Relaxed structures from a DFT study of interstitial H in amorphous In-Ga-Zn oxide (In:Ga:Zn = 2:1:1)

They can include metastable forms and reference structures, such as a clean host or a free molecule. Learned potentials proposed many of the starting structures, and made any amorphous part.

A periodic cell (Ga18HIn36O99Zn18, charge +1), relaxed in r2SCAN:
172
Lattice="12.999 0 0 0 12.999 0 0 0 12.999" pbc="T T T"
O 1.393 2.947 0.004
O 7.31 7.335 0.007
In 7.465 9.413 0.031
Zn 0.837 1.111 0.073
In 6.566 0.377 0.241
O 5.445 9.853 0.188
In 10.171 4.669 0.344
O 9.572 9.405 0.264
O 7.877 11.664 0.389
O 0.719 10.285 0.484
O 8.171 5.02 0.612
In 3.465 2.464 0.655
In 0.528 4.683 0.758
O 10.785 12.214 0.806
In 10.574 1.273 0.897
In 6.508 3.641 0.887
In 2.373 11.739 0.907
O 4.521 4.28 1.081
In 0.136 8.199 1.073
O 5.364 1.624 1.364
O 11.695 3.38 1.429
O 12.492 6.267 1.637
Ga 7.906 6.658 1.632
O 0.672 12.872 1.642
O 8.503 0.929 1.66
In 12.283 11.208 1.825
Zn 5.442 10.746 1.876
O 9.732 6.74 2.065
O 1.923 7.768 2.051
Ga 8.391 12.084 2.159
O 7.641 8.757 2.341
In 9.766 8.978 2.3
O 11.843 9.192 2.343
O 3.856 11.893 2.278
O 1.656 4.705 2.663
O 2.929 1.909 2.762
O 7.434 3.753 2.813
O 6.652 11.973 2.788
O 6.608 6.45 2.947
O 10.989 1.276 2.993
Zn 4.743 0.789 3.078
Zn 3.255 8.537 3.091
O 9.63 11.093 3.073
Zn 1.347 0.688 3.238
Ga 11.824 2.909 3.227
O 4.944 9.329 3.196
Ga 1.639 6.425 3.315
In 11.304 6.274 3.383
In 8.184 1.958 3.483
Ga 6.377 8.244 3.647
Ga 2.128 3.294 3.719
O 0.453 2.369 4.022
O 12.521 11.287 3.976
O 11.177 4.347 4.093
Ga 7.052 5.031 4.079
Zn 3.681 11.093 4.051
O 6.269 1.444 4.263
O 0.127 6.806 4.26
O 3.155 6.88 4.355
In 10.829 12.671 4.367
O 9.971 8.641 4.452
O 8.705 0.132 4.583
O 2.049 12.622 4.611
O 2.624 9.661 4.772
Zn 11.605 9.675 4.83
Zn 9.007 10.369 4.907
O 4.599 12.505 4.907
In 6.656 12.338 4.952
O 9.199 2.78 5.134
O 5.668 4.54 5.186
O 2.841 3.739 5.307
Zn 3.916 5.353 5.31
O 8.32 5.744 5.263
O 7.181 10.284 5.264
O 5.956 7.797 5.409
In 1.099 10.994 5.491
Zn 5.594 2.651 5.607
Zn 9.31 7.44 5.85
O 10.975 6.427 5.886
O 10.49 11.133 5.869
Ga 3.213 0.193 6.027
O 11.769 0.524 6.021
Zn 0.015 1.977 5.979
In 10.168 4.422 5.989
Ga 12.722 7.059 6.029
In 3.784 8.259 6.029
O 12.839 8.905 6.126
In 8.621 1.302 6.415
Zn 6.846 6.415 6.518
O 4.314 1.567 6.745
O 1.618 1.277 6.838
Ga 6.755 9.415 6.834
Zn 2.745 2.833 7.042
O 7.176 12.765 6.998
O 6.986 2.42 7.092
O 11.973 3.325 7.068
O 3.82 6.34 7.07
O 2.714 11.743 7.088
O 0.753 6.116 7.165
O 4.975 9.513 7.206
O 8.052 8.056 7.254
O 0.078 11.365 7.309
Ga 11.332 12.133 7.297
O 9.888 0.519 7.831
O 9.107 4.332 7.785
O 2.417 8.792 7.793
Zn 0.572 9.49 7.857
O 6.42 5.365 8.011
Ga 7.337 3.804 8.23
In 5.766 0.945 8.278
Zn 11.299 1.919 8.271
In 1.32 12.843 8.441
O 2.562 4.056 8.508
In 12.979 4.686 8.465
In 4.532 4.835 8.549
In 2.289 6.815 8.497
O 7.352 10.318 8.489
In 3.661 10.453 8.539
O 10.422 11.002 8.622
In 8.569 12.056 8.577
O 12.285 0.31 9.034
O 5.405 2.948 9.116
O 11.207 5.476 9.236
O 4.784 12.211 9.16
In 8.322 8.653 9.416
Ga 9.665 4.477 9.575
O 12.962 9.183 9.604
O 7.358 0.341 9.743
O 2.485 1.027 9.771
O 10.438 2.718 9.842
Ga 11.305 9.885 9.765
O 2.019 11.304 9.796
O 0.309 3.198 9.894
O 0.844 6.245 9.887
O 7.947 3.602 9.986
O 3.879 6.239 9.975
O 10.269 8.41 10.094
Zn 5.265 7.559 10.224
O 7.134 7.219 10.259
O 4.863 9.539 10.281
In 2.287 2.97 10.361
In 6.288 11.266 10.379
Ga 11.617 12.876 10.687
In 8.668 1.783 10.86
Zn 5.898 3.176 10.95
In 11.393 6.737 10.851
In 3.479 12.654 10.971
O 9.783 12.94 10.991
O 8.02 10.218 11.054
O 9.428 5.623 11.225
O 11.788 11.065 11.192
In 1.017 10.081 11.27
In 11.881 3.011 11.352
O 2.414 8.491 11.352
Ga 1.414 6.966 11.458
O 3.886 3.296 11.592
Ga 7.63 6.03 11.662
O 6.138 4.931 11.838
O 5.402 12.49 11.816
O 12.236 1.036 12.023
O 12.8 7.801 12.035
Ga 4.053 9.303 12.012
O 11.923 4.95 12.18
O 3.017 10.864 12.169
O 7.044 2.184 12.254
In 4.078 5.376 12.32
O 4.696 7.454 12.342
In 9.716 11.213 12.253
O 9.955 2.672 12.485
O 2.031 5.738 12.632
O 2.714 0.561 12.795
H 5.56 7.477 12.813

A periodic cell (Ga18HIn36O99Zn18, charge +1), relaxed in HSE06:
172
Lattice="12.999 0 0 0 12.999 0 0 0 12.999" pbc="T T T"
O 7.344 7.329 0.018
In 7.462 9.412 0.049
Zn 0.838 1.092 0.083
In 6.549 0.39 0.209
O 1.387 2.92 0.17
O 5.452 9.846 0.184
In 10.15 4.541 0.263
O 9.538 9.456 0.303
O 7.868 11.722 0.399
O 0.72 10.285 0.451
In 3.459 2.459 0.652
In 0.53 4.69 0.743
O 8.219 5.002 0.661
O 10.826 12.238 0.788
In 6.512 3.646 0.894
In 2.374 11.733 0.881
In 10.555 1.267 0.951
In 0.114 8.201 1.043
O 4.53 4.264 1.055
O 5.361 1.617 1.343
O 11.621 3.348 1.442
O 12.475 6.257 1.588
Ga 7.942 6.651 1.637
O 8.518 0.956 1.713
O 0.695 12.839 1.651
In 12.291 11.206 1.824
Zn 5.434 10.734 1.887
O 1.872 7.78 2.061
O 9.708 6.836 2.172
Ga 8.353 12.114 2.181
O 7.615 8.803 2.349
In 9.747 9.022 2.342
O 11.818 9.213 2.263
O 3.832 11.867 2.263
O 1.628 4.727 2.666
O 2.945 1.913 2.766
O 7.397 3.747 2.826
O 6.624 11.988 2.809
O 6.619 6.452 2.923
O 11.03 1.245 3.021
Zn 4.757 0.787 3.066
Zn 3.21 8.54 3.109
O 9.611 11.136 3.077
Zn 1.373 0.69 3.231
Ga 11.822 2.895 3.234
O 4.912 9.312 3.177
In 11.31 6.22 3.317
Ga 1.605 6.439 3.322
In 8.163 1.974 3.513
Ga 6.346 8.232 3.613
Ga 2.123 3.304 3.688
O 0.461 2.374 4.013
Zn 3.671 11.105 4.046
O 12.496 11.261 3.991
O 11.177 4.337 4.096
Ga 7.036 5.045 4.076
O 0.073 6.797 4.245
O 6.263 1.45 4.274
O 3.112 6.894 4.364
In 10.826 12.674 4.394
O 9.939 8.713 4.498
O 8.695 0.145 4.608
O 2.045 12.617 4.62
O 2.625 9.673 4.792
Zn 11.564 9.704 4.946
Zn 8.979 10.423 4.911
O 4.592 12.514 4.9
In 6.639 12.365 4.974
O 9.195 2.782 5.147
O 5.658 4.548 5.178
O 2.846 3.746 5.267
Zn 3.906 5.367 5.29
O 8.301 5.749 5.263
O 7.165 10.339 5.315
O 5.933 7.8 5.373
In 1.091 10.998 5.474
Zn 5.597 2.662 5.616
Zn 9.299 7.445 5.833
O 10.95 6.415 5.928
O 10.469 11.172 5.904
Ga 3.217 0.185 6.033
O 11.77 0.532 6.039
Zn 0.026 1.978 5.976
In 10.162 4.429 5.98
Ga 12.692 7.035 6.022
In 3.803 8.272 6.027
O 12.827 8.872 6.155
In 8.614 1.305 6.424
Zn 6.838 6.45 6.514
O 4.328 1.553 6.748
O 1.629 1.272 6.838
Ga 6.765 9.456 6.866
Zn 2.762 2.83 6.982
O 7.172 12.784 7.017
O 6.99 2.427 7.101
O 11.987 3.334 7.073
O 0.747 6.094 7.142
O 3.848 6.352 7.052
O 2.724 11.742 7.095
O 4.987 9.494 7.232
O 8.031 8.079 7.26
O 0.09 11.351 7.288
Ga 11.349 12.146 7.322
O 9.876 0.533 7.834
O 9.137 4.32 7.786
O 2.435 8.781 7.797
Zn 0.589 9.475 7.864
O 6.45 5.36 7.999
Zn 11.298 1.913 8.245
Ga 7.37 3.809 8.219
In 5.773 0.95 8.289
O 2.636 4.056 8.446
In 2.31 6.79 8.446
In 1.328 12.827 8.427
In 12.961 4.708 8.466
In 4.575 4.847 8.536
O 7.372 10.336 8.515
In 3.668 10.455 8.533
O 10.426 11.011 8.637
In 8.579 12.071 8.587
O 12.285 0.281 9.007
O 5.401 2.943 9.131
O 4.798 12.204 9.16
O 11.211 5.48 9.272
In 8.32 8.666 9.427
Ga 9.686 4.453 9.573
O 12.965 9.214 9.617
O 7.365 0.342 9.747
O 2.493 1.001 9.752
O 10.472 2.715 9.839
O 0.894 6.247 9.839
Ga 11.298 9.884 9.781
O 2.031 11.299 9.788
O 0.381 3.243 9.888
O 3.905 6.234 9.949
O 7.973 3.574 9.972
O 10.259 8.407 10.095
In 2.37 2.96 10.242
Zn 5.266 7.567 10.218
O 7.142 7.23 10.261
O 4.859 9.538 10.284
In 6.286 11.259 10.384
Ga 11.617 12.85 10.67
In 8.681 1.761 10.849
In 11.34 6.725 10.886
Zn 5.915 3.184 10.955
In 3.481 12.644 10.963
O 9.786 12.925 10.974
O 8 10.219 11.079
O 9.417 5.597 11.236
O 11.764 11.055 11.201
In 11.941 2.963 11.31
In 1.04 10.084 11.26
Ga 1.412 6.95 11.428
O 2.402 8.485 11.401
O 3.86 3.302 11.584
Ga 7.627 6.05 11.657
O 5.4 12.495 11.795
O 12.306 1.015 11.947
O 6.16 4.929 11.86
O 12.782 7.732 12.022
Ga 4.057 9.298 12.013
O 11.915 4.875 12.168
O 3.029 10.864 12.156
O 7.064 2.192 12.261
In 4.078 5.365 12.316
O 4.705 7.439 12.339
In 9.705 11.239 12.279
O 9.978 2.578 12.453
O 2.03 5.717 12.598
O 2.717 0.553 12.778
H 5.561 7.465 12.812

A periodic cell (Ga18In36O99Zn18), relaxed in r2SCAN:
171
Lattice="12.999 0 0 0 12.999 0 0 0 12.999" pbc="T T T"
In 7.484 9.338 0.018
Zn 0.854 1.121 0.132
O 5.542 9.984 0.07
In 6.605 0.447 0.198
In 10.163 4.663 0.303
O 9.569 9.465 0.334
O 7.878 11.732 0.385
O 0.716 10.306 0.515
In 3.457 2.571 0.581
In 0.547 4.721 0.79
O 10.789 12.237 0.847
In 10.555 1.29 0.92
In 6.483 3.714 0.876
O 8.265 4.902 0.93
In 2.41 11.736 0.964
O 4.504 4.372 1.051
In 0.124 8.213 1.119
O 5.342 1.674 1.281
O 11.743 3.37 1.41
O 12.411 6.277 1.592
O 8.471 0.965 1.705
Ga 7.959 6.636 1.673
O 0.723 12.877 1.71
Zn 3.823 8.015 1.775
Zn 5.5 10.766 1.806
In 12.299 11.245 1.872
O 1.952 7.79 2.039
O 9.73 6.841 2.22
Ga 8.385 12.097 2.159
O 7.613 8.778 2.353
In 9.757 9.017 2.369
O 11.852 9.242 2.39
O 3.89 11.898 2.388
O 2.898 1.977 2.678
O 1.653 4.801 2.725
O 6.662 11.928 2.814
Zn 4.628 0.804 2.896
O 7.076 3.654 2.922
O 6.576 6.452 2.934
O 11.048 1.252 2.986
O 4.84 9.168 2.957
O 9.614 11.141 3.126
Ga 11.847 2.898 3.207
Zn 1.389 0.726 3.3
In 11.341 6.243 3.403
Ga 1.748 6.568 3.403
In 7.951 1.922 3.517
Ga 6.33 8.24 3.624
Ga 2.14 3.344 3.715
O 0.47 2.409 4.045
Zn 3.801 10.674 3.963
O 12.546 11.357 4.037
O 11.143 4.304 4.074
Ga 6.958 5.04 4.103
O 5.968 1.281 4.276
O 0.155 6.854 4.266
O 3.249 6.81 4.412
In 10.774 12.703 4.379
O 9.972 8.72 4.515
O 8.612 0.171 4.596
O 2.175 12.778 4.716
Zn 11.628 9.739 4.885
O 2.532 9.667 4.964
Zn 8.988 10.377 4.988
In 6.623 12.272 4.973
O 9.045 2.81 5.094
O 8.259 5.768 5.244
O 2.959 3.583 5.309
O 5.653 4.56 5.313
O 7.167 10.227 5.325
O 4.69 11.744 5.312
Zn 3.854 5.295 5.408
O 5.908 7.862 5.406
In 1.156 11.133 5.523
Zn 5.467 2.639 5.593
O 10.947 6.392 5.797
Zn 9.293 7.442 5.812
O 10.455 11.202 5.901
O 11.649 0.608 6.037
Zn 12.939 2.03 5.988
In 10.101 4.407 5.954
Ga 12.681 7.053 6.036
In 3.704 8.223 6.007
Ga 3.482 12.92 6.038
O 12.686 8.869 6.235
In 8.602 1.331 6.439
Zn 6.806 6.407 6.518
O 4.29 1.419 6.764
Ga 6.702 9.327 6.861
O 7.174 12.781 7.013
O 1.366 1.414 7.066
O 6.909 2.421 7.053
Zn 2.718 2.719 7.076
O 11.859 3.381 7.063
O 3.745 6.332 7.126
O 0.722 6.114 7.174
O 2.664 11.767 7.226
O 8.06 8.021 7.254
O 0.047 11.422 7.304
Ga 11.304 12.185 7.327
O 5.027 9.015 7.634
O 9.044 4.327 7.757
O 2.362 8.827 7.826
Zn 0.524 9.539 7.846
O 9.837 0.556 7.886
O 6.386 5.411 8.062
Ga 7.263 3.804 8.203
In 5.766 0.928 8.321
Zn 11.285 1.939 8.283
O 2.574 4.035 8.513
In 12.926 4.689 8.455
In 2.232 6.862 8.542
O 7.322 10.314 8.477
In 1.296 12.91 8.51
In 4.49 4.865 8.603
In 3.624 10.427 8.597
O 10.387 11.012 8.642
In 8.524 12.052 8.576
O 12.23 0.315 9.07
O 5.404 2.964 9.106
O 11.153 5.517 9.207
O 4.792 12.165 9.175
In 8.373 8.71 9.382
Ga 9.624 4.494 9.545
Zn 5.257 7.811 9.528
O 12.953 9.242 9.617
O 7.352 0.351 9.769
O 2.506 1.058 9.85
Ga 11.296 9.921 9.794
O 10.431 2.762 9.853
O 0.288 3.213 9.883
O 0.789 6.244 9.907
O 1.997 11.355 9.886
O 7.912 3.603 9.952
O 3.957 6.389 9.979
O 10.279 8.425 10.122
O 7.038 7.382 10.189
O 4.831 9.576 10.338
In 2.268 3.013 10.386
In 6.268 11.249 10.47
Ga 11.599 12.894 10.736
In 8.666 1.811 10.842
In 11.4 6.742 10.846
Zn 5.895 3.255 10.947
In 3.457 12.632 11.02
O 8.055 10.245 11.053
O 9.776 12.99 11.06
O 9.354 5.629 11.199
O 2.391 8.491 11.201
O 11.751 11.084 11.233
In 1.014 10.083 11.313
In 11.895 3.009 11.367
Ga 7.568 6.176 11.509
Ga 1.39 6.992 11.472
O 3.897 3.438 11.561
O 5.394 12.583 11.805
O 6.181 5.013 11.867
Ga 4.064 9.193 12.033
O 12.264 1.044 12.054
O 12.788 7.837 12.059
O 7.058 2.264 12.242
O 11.898 4.969 12.157
In 4.133 5.588 12.325
O 3.052 10.798 12.258
In 9.703 11.242 12.288
O 9.963 2.669 12.485
O 2.008 5.726 12.595
O 2.726 0.561 12.847
O 1.375 2.974 12.957
O 7.577 7.285 12.988
O 4.328 7.587 12.993

A periodic cell (Ga18In36O99Zn18), relaxed in HSE06:
171
Lattice="12.999 0 0 0 12.999 0 0 0 12.999" pbc="T T T"
O 7.608 7.28 0.023
In 7.479 9.328 0.04
Zn 0.846 1.1 0.13
O 5.541 9.961 0.075
In 6.574 0.439 0.17
O 1.369 2.945 0.17
In 10.175 4.542 0.273
O 9.536 9.503 0.354
O 7.88 11.791 0.387
O 0.718 10.298 0.469
In 3.445 2.542 0.61
In 0.548 4.729 0.801
O 10.832 12.259 0.816
In 6.489 3.688 0.895
O 8.291 4.886 0.876
In 2.396 11.726 0.924
In 10.536 1.283 0.974
O 4.517 4.335 1.056
In 0.112 8.198 1.082
O 5.343 1.653 1.278
O 11.662 3.34 1.433
O 12.397 6.266 1.581
Ga 8.002 6.587 1.674
Zn 3.801 8.003 1.744
O 0.731 12.84 1.708
O 8.497 0.993 1.753
Zn 5.495 10.75 1.818
In 12.299 11.231 1.858
O 1.929 7.787 2.025
Ga 8.353 12.13 2.172
O 9.707 6.882 2.302
O 11.825 9.243 2.29
O 3.857 11.873 2.341
O 7.592 8.865 2.366
In 9.74 9.044 2.385
O 2.93 1.979 2.714
O 1.652 4.833 2.738
O 6.626 11.977 2.8
Zn 4.673 0.76 2.911
O 7.146 3.689 2.912
O 6.612 6.458 2.913
O 4.816 9.147 2.943
O 11.073 1.235 3.02
O 9.605 11.179 3.108
Ga 11.835 2.896 3.226
Zn 1.404 0.751 3.259
In 11.34 6.224 3.385
Ga 1.721 6.594 3.414
In 7.979 1.949 3.542
Ga 6.329 8.241 3.594
Ga 2.141 3.364 3.701
Zn 3.774 10.675 3.93
O 0.471 2.436 4.032
O 12.507 11.321 4.036
O 11.133 4.308 4.081
Ga 6.96 5.06 4.107
O 6.023 1.332 4.274
O 0.119 6.87 4.26
O 3.2 6.85 4.449
In 10.781 12.702 4.402
O 9.953 8.762 4.531
O 8.615 0.177 4.616
O 2.078 12.861 4.763
O 2.492 9.716 4.945
Zn 11.591 9.757 4.997
Zn 8.975 10.424 4.953
In 6.614 12.313 4.976
O 9.061 2.803 5.127
O 4.64 11.916 5.125
O 2.942 3.636 5.291
O 5.643 4.569 5.287
O 8.251 5.767 5.262
O 7.164 10.3 5.32
Zn 3.858 5.336 5.412
O 5.931 7.859 5.366
In 1.132 11.175 5.497
Zn 5.493 2.653 5.606
O 10.924 6.386 5.807
Zn 9.275 7.449 5.795
O 10.437 11.224 5.924
Zn 12.951 2.028 5.978
In 10.105 4.41 5.962
Ga 12.656 7.029 6.038
In 3.698 8.285 5.974
Ga 3.449 12.967 6.015
O 11.662 0.603 6.056
O 12.647 8.827 6.291
In 8.584 1.323 6.448
Zn 6.801 6.445 6.524
O 4.299 1.434 6.759
Ga 6.697 9.394 6.838
Zn 2.724 2.735 7.018
O 7.15 12.789 7.023
O 1.348 1.467 7.12
O 6.919 2.428 7.082
O 11.862 3.39 7.07
O 0.719 6.072 7.143
O 3.813 6.383 7.143
O 2.671 11.804 7.207
O 8.023 8.062 7.254
O 4.944 9.326 7.344
O 0.053 11.405 7.285
Ga 11.313 12.184 7.35
O 9.073 4.325 7.772
O 2.366 8.812 7.833
O 9.819 0.553 7.879
Zn 0.534 9.529 7.856
O 6.42 5.398 8.055
Zn 11.281 1.92 8.249
Ga 7.303 3.806 8.217
In 5.764 0.931 8.331
O 2.652 4.047 8.46
In 12.917 4.696 8.463
In 2.25 6.835 8.471
O 7.32 10.321 8.499
In 1.299 12.907 8.491
In 4.54 4.873 8.589
In 3.627 10.443 8.553
O 10.375 11.01 8.648
In 8.52 12.057 8.579
O 12.224 0.279 9.041
O 5.407 2.957 9.137
O 4.8 12.152 9.185
O 11.171 5.513 9.252
In 8.349 8.708 9.383
Ga 9.659 4.462 9.551
O 12.942 9.268 9.631
O 7.354 0.356 9.761
O 2.526 1.032 9.825
O 10.467 2.745 9.848
O 0.865 6.231 9.85
Ga 11.272 9.907 9.803
O 0.364 3.257 9.896
O 2.009 11.349 9.861
O 7.949 3.586 9.961
Zn 5.282 7.647 9.95
O 3.96 6.283 10.052
O 10.254 8.408 10.107
O 7.121 7.317 10.248
In 2.358 2.997 10.269
O 4.843 9.505 10.32
In 6.259 11.219 10.457
Ga 11.589 12.868 10.714
In 8.676 1.788 10.84
In 11.331 6.721 10.898
Zn 5.891 3.246 10.973
In 3.461 12.625 11.005
O 9.769 12.971 11.033
O 8.02 10.226 11.076
O 9.39 5.584 11.237
O 2.373 8.481 11.249
O 11.709 11.069 11.233
In 11.943 2.97 11.331
In 1.03 10.085 11.283
Ga 1.386 6.96 11.436
O 3.865 3.401 11.587
Ga 7.618 6.117 11.592
O 5.392 12.553 11.785
O 6.184 4.997 11.899
O 12.331 1.024 11.966
O 12.766 7.753 12.043
Ga 4.049 9.2 12.041
O 11.909 4.896 12.164
O 3.06 10.802 12.228
O 7.069 2.251 12.253
In 9.689 11.262 12.303
In 4.107 5.537 12.355
O 9.987 2.583 12.461
O 1.994 5.712 12.588
O 2.718 0.547 12.823
O 4.333 7.563 12.964

A periodic cell (Ga18HIn36O99Zn18, charge +1), relaxed in r2SCAN:
172
Lattice="12.999 0 0 0 12.999 0 0 0 12.999" pbc="T T T"
In 7.479 9.33 0.016
Zn 0.826 1.104 0.126
O 5.538 9.979 0.07
In 6.604 0.44 0.202
In 10.22 4.686 0.349
O 9.56 9.46 0.344
O 7.874 11.725 0.382
O 0.709 10.305 0.516
In 3.422 2.489 0.568
In 6.603 3.679 0.827
In 0.571 4.718 0.789
In 10.543 1.284 0.897
O 10.773 12.231 0.859
O 8.313 4.915 0.954
In 2.396 11.714 0.967
O 4.52 4.439 1.092
In 0.114 8.211 1.126
O 5.336 1.74 1.246
O 11.779 3.377 1.405
O 12.429 6.261 1.607
O 8.445 0.977 1.687
Ga 7.961 6.656 1.69
Zn 3.811 8.068 1.748
O 0.717 12.878 1.712
Zn 5.496 10.782 1.795
In 12.292 11.244 1.877
H 4.349 4.827 1.96
O 1.954 7.796 2.03
O 9.744 6.842 2.221
Ga 8.386 12.102 2.151
O 7.614 8.728 2.36
In 9.758 9.02 2.379
O 11.852 9.239 2.399
O 3.89 11.92 2.375
O 2.914 1.999 2.676
O 1.773 4.81 2.688
O 6.653 11.953 2.798
Zn 4.646 0.814 2.889
O 7.038 3.647 2.898
O 6.534 6.422 2.913
O 4.839 9.184 2.944
O 11.011 1.264 2.973
O 9.598 11.141 3.13
Ga 11.836 2.893 3.198
Zn 1.395 0.723 3.293
In 11.344 6.245 3.418
Ga 1.766 6.579 3.401
In 7.956 1.93 3.513
Ga 6.305 8.22 3.613
Ga 2.119 3.344 3.735
O 0.464 2.41 4.033
Zn 3.803 10.692 3.958
O 12.54 11.366 4.039
O 11.128 4.297 4.065
Ga 6.961 5.03 4.102
O 5.972 1.29 4.267
O 0.178 6.812 4.275
O 3.277 6.808 4.4
In 10.769 12.708 4.376
O 9.971 8.727 4.523
O 8.61 0.184 4.594
O 2.174 12.785 4.715
Zn 11.622 9.751 4.902
O 2.539 9.674 4.955
Zn 8.983 10.379 4.995
In 6.624 12.279 4.969
O 8.998 2.842 5.105
O 8.25 5.778 5.232
O 2.916 3.599 5.333
O 5.631 4.541 5.281
O 7.162 10.238 5.328
O 4.689 11.759 5.306
Zn 3.84 5.294 5.428
O 5.898 7.866 5.398
In 1.157 11.136 5.521
Zn 5.471 2.63 5.603
O 10.952 6.395 5.78
Zn 9.296 7.446 5.814
O 10.45 11.211 5.903
O 11.635 0.622 6.034
Zn 12.938 2.03 5.989
In 10.115 4.407 5.954
Ga 12.689 7.051 6.038
In 3.707 8.231 6
Ga 3.479 12.928 6.039
O 12.701 8.867 6.226
In 8.594 1.337 6.439
Zn 6.811 6.428 6.51
O 4.287 1.427 6.765
Ga 6.707 9.337 6.864
O 7.165 12.79 7.011
O 1.362 1.413 7.068
O 6.9 2.427 7.079
Zn 2.711 2.716 7.099
O 11.861 3.386 7.065
O 3.736 6.341 7.137
O 0.721 6.113 7.183
O 2.664 11.774 7.227
O 8.055 8.019 7.254
O 0.045 11.428 7.3
Ga 11.303 12.193 7.327
O 5.035 9.002 7.641
O 9.055 4.361 7.759
O 2.366 8.833 7.822
Zn 0.521 9.546 7.844
O 9.828 0.567 7.89
O 6.374 5.407 8.034
Ga 7.291 3.829 8.183
In 5.758 0.934 8.332
Zn 11.281 1.941 8.279
O 2.565 4.036 8.539
In 12.939 4.681 8.467
In 2.222 6.875 8.543
O 7.323 10.31 8.481
In 1.294 12.916 8.515
In 4.485 4.85 8.572
In 3.626 10.431 8.591
O 10.388 11.025 8.643
In 8.518 12.051 8.562
O 12.227 0.323 9.071
O 5.344 2.949 9.136
O 11.167 5.515 9.216
O 4.791 12.165 9.183
In 8.363 8.699 9.392
Zn 5.272 7.823 9.491
Ga 9.627 4.509 9.552
O 12.95 9.237 9.614
O 7.351 0.345 9.772
O 10.421 2.771 9.847
Ga 11.293 9.924 9.788
O 2.511 1.068 9.866
O 0.3 3.214 9.908
O 7.893 3.611 9.944
O 0.807 6.237 9.912
O 1.992 11.355 9.884
O 4 6.364 9.994
O 10.274 8.43 10.122
O 7.031 7.349 10.191
O 4.836 9.575 10.33
In 2.285 3.018 10.418
In 6.272 11.257 10.475
Ga 11.592 12.892 10.732
In 8.677 1.809 10.822
In 11.391 6.75 10.847
Zn 5.914 3.249 10.934
In 3.452 12.617 11.015
O 8.047 10.233 11.057
O 9.774 12.995 11.078
O 9.355 5.629 11.196
O 2.394 8.479 11.192
O 11.747 11.083 11.232
In 1.011 10.077 11.309
In 11.88 3.02 11.365
Ga 7.576 6.165 11.525
Ga 1.373 6.993 11.48
O 3.911 3.462 11.654
O 5.385 12.587 11.816
O 6.191 4.978 11.951
Ga 4.067 9.196 12.018
O 12.24 1.05 12.058
O 12.782 7.838 12.065
O 7.073 2.249 12.228
O 11.919 4.982 12.158
In 4.132 5.655 12.176
O 3.046 10.787 12.256
In 9.703 11.231 12.287
O 9.96 2.697 12.493
O 2.033 5.723 12.586
O 2.701 0.534 12.84
O 1.388 2.959 12.96
O 7.567 7.276 12.994
O 4.338 7.585 12.984
